Relaxed surfaces of MgInCl3 (P63/mmc)

Miller indices refer to the conventional cell with roughly a = 7.1 Å, c = 6.2 Å. A slab's termination, or an adsorbate's site, needn't be the most stable one. Unless it was free, the lattice is the bulk crystal's, which may come from another functional.

A (10-10) slab (18 Cl, 6 In and 6 Mg atoms), relaxed in r2SCAN+rVV10 with the first 10 atoms held:
30
Lattice="6.0805 0 0 0 6.8708 0 0 0 30.2074" pbc="T T F"
In 1.52 0 13.12
Cl 1.52 3.435 13.147
Cl 4.56 1.741 14.126
Cl 4.56 5.13 14.126
Mg 0 3.435 15.104
Mg 3.04 3.435 15.104
Cl 1.52 1.741 16.082
Cl 1.52 5.13 16.082
In 4.56 0 17.087
Cl 4.56 3.435 17.06
Cl 1.52 0 7.182
In 1.52 3.435 7.637
Cl 4.56 1.742 8.185
Cl 4.56 5.129 8.185
Mg 3.059 0 9.065
Mg 6.062 0 9.065
Cl 1.52 1.69 10.126
Cl 1.52 5.18 10.126
Cl 4.56 0 11.067
In 4.56 3.435 11.117
Cl 1.52 0 19.14
In 1.52 3.435 19.09
Cl 4.56 1.69 20.082
Cl 4.56 5.18 20.082
Mg 0.018 0 21.142
Mg 3.022 0 21.142
Cl 1.52 1.742 22.023
Cl 1.52 5.129 22.023
In 4.56 3.435 22.57
Cl 4.56 0 23.025

A (11-20) slab (18 Cl, 6 In and 6 Mg atoms), relaxed in r2SCAN+rVV10 with the first 14 atoms held:
30
Lattice="6.0805 0 0 0 11.9005 0 0 0 24.5993" pbc="T T F"
Cl 1.52 0.978 10.558
Cl 4.56 4.972 10.605
Cl 1.52 6.928 10.605
Cl 4.56 10.922 10.558
In 4.56 1.983 12.3
Cl 1.52 3.994 12.3
Mg 0 5.95 12.3
Mg 3.04 5.95 12.3
Cl 4.56 7.907 12.3
In 1.52 9.917 12.3
Cl 1.52 0.978 14.041
Cl 4.56 4.972 13.994
Cl 1.52 6.928 13.994
Cl 4.56 10.922 14.041
Cl 1.52 1.096 7.207
Cl 4.56 10.804 7.207
Mg 0 0 8.741
Mg 3.04 0 8.741
Cl 4.56 1.957 8.927
Cl 1.52 9.944 8.927
In 1.52 3.525 9.1
In 4.56 8.375 9.1
In 1.52 3.525 15.499
In 4.56 8.375 15.499
Cl 4.56 1.957 15.672
Cl 1.52 9.944 15.672
Mg 0 0 15.858
Mg 3.04 0 15.858
Cl 1.52 1.096 17.392
Cl 4.56 10.804 17.392

A (21-30) slab (30 Cl, 10 In and 10 Mg atoms), relaxed in r2SCAN+rVV10 with the first 22 atoms held:
50
Lattice="6.0805 0 0 0 18.1784 0 0 0 27.0331" pbc="T T F"
Mg 0 6.492 11.268
Mg 3.04 6.492 11.268
Cl 1.52 4.571 11.637
Cl 1.52 13.625 11.668
In 4.56 2.597 12.017
Cl 4.56 11.704 12.038
Cl 1.52 7.773 12.746
In 1.52 16.88 12.767
Cl 4.56 5.852 13.116
Cl 4.56 14.906 13.147
Mg 0 12.985 13.517
Mg 3.04 12.985 13.517
Cl 1.52 1.939 13.917
Cl 1.52 11.063 13.886
Cl 4.56 0.018 14.287
In 4.56 9.089 14.266
In 1.52 5.194 15.016
Cl 1.52 14.265 14.995
Cl 4.56 3.22 15.396
Cl 4.56 12.344 15.365
Mg 0 1.298 15.766
Mg 3.04 1.298 15.766
Cl 1.52 0.779 7.174
Cl 4.56 16.803 7.586
In 1.52 3.552 8.597
Cl 4.56 1.939 8.718
Mg 0.004 18.171 8.885
Mg 3.036 18.171 8.885
Cl 1.52 16.272 9.426
Cl 1.52 7.223 9.483
Cl 4.56 5.182 9.846
In 4.56 14.79 9.878
Cl 1.52 1.278 10.492
In 1.52 10.039 10.837
Cl 4.56 17.538 10.855
Cl 4.56 8.458 11.004
Cl 1.52 17.511 16.029
Cl 1.52 8.431 16.179
In 4.56 15.93 16.196
Cl 4.56 6.513 16.541
Cl 1.52 2.609 17.187
In 1.52 11.18 17.155
Cl 4.56 0.567 17.55
Cl 4.56 9.697 17.607
Mg 3.044 7.798 18.148
Mg 6.077 7.798 18.148
Cl 1.52 5.852 18.315
In 4.56 4.239 18.436
Cl 1.52 9.166 19.447
Cl 4.56 7.012 19.859

A (21-31) slab (30 Cl, 10 In and 10 Mg atoms), relaxed in r2SCAN+rVV10 with the first 20 atoms held:
50
Lattice="9.1749 0 0 -3.6882 12.8449 0 0 0 25.8981" pbc="T T F"
Cl 3.768 5.586 10.999
In -2.681 12.016 11.018
Mg -1.116 8.071 11.194
In 0.45 4.125 11.369
Cl 3.175 10.555 11.389
Cl 7.61 1.176 12.097
Cl 1.161 7.631 12.068
Mg 0.899 10.089 12.248
Cl 7.052 6.156 12.4
Cl 0.638 12.546 12.429
In 5.037 3.207 13.127
Cl -1.377 9.622 13.108
Mg 2.914 12.106 13.303
Cl 1.718 1.746 13.498
In 4.479 8.161 13.479
Cl 2.464 5.212 14.206
Cl 5.19 11.667 14.177
Mg 8.617 1.279 14.358
Cl -0.819 3.736 14.538
Cl 1.907 10.191 14.509
Cl 4.042 2.126 7.212
Cl 4.924 5.942 7.877
Mg 1.915 1.969 8.228
Cl 1.62 4.307 8.288
Cl 0.198 0.49 8.437
Mg 4.007 4.001 8.924
In 2.637 7.742 9.328
Cl -0.795 6.486 9.355
In 5.683 0.538 9.559
Cl 6.244 3.511 9.899
Mg 6.09 6.054 10.037
Cl -0.145 10.063 10.018
Cl 3.032 2.057 10.376
Cl 5.73 8.494 10.357
Cl 6.338 0.804 15.177
In -0.887 12.306 15.243
Mg 1.497 3.269 15.486
Cl 5.747 5.859 15.501
In 0.052 7.002 15.478
Cl 3.816 2.896 16.216
Mg 3.507 5.337 16.538
Cl 0.513 1.27 16.58
Cl 3.284 7.85 16.673
Cl 6.317 9.596 16.766
In 3.926 11.031 16.908
Cl 1.233 4.851 17.316
Mg 5.66 7.407 17.409
In 7.098 4.077 17.692
Cl -1.352 6.8 18.185
Cl 4.648 5.572 18.697
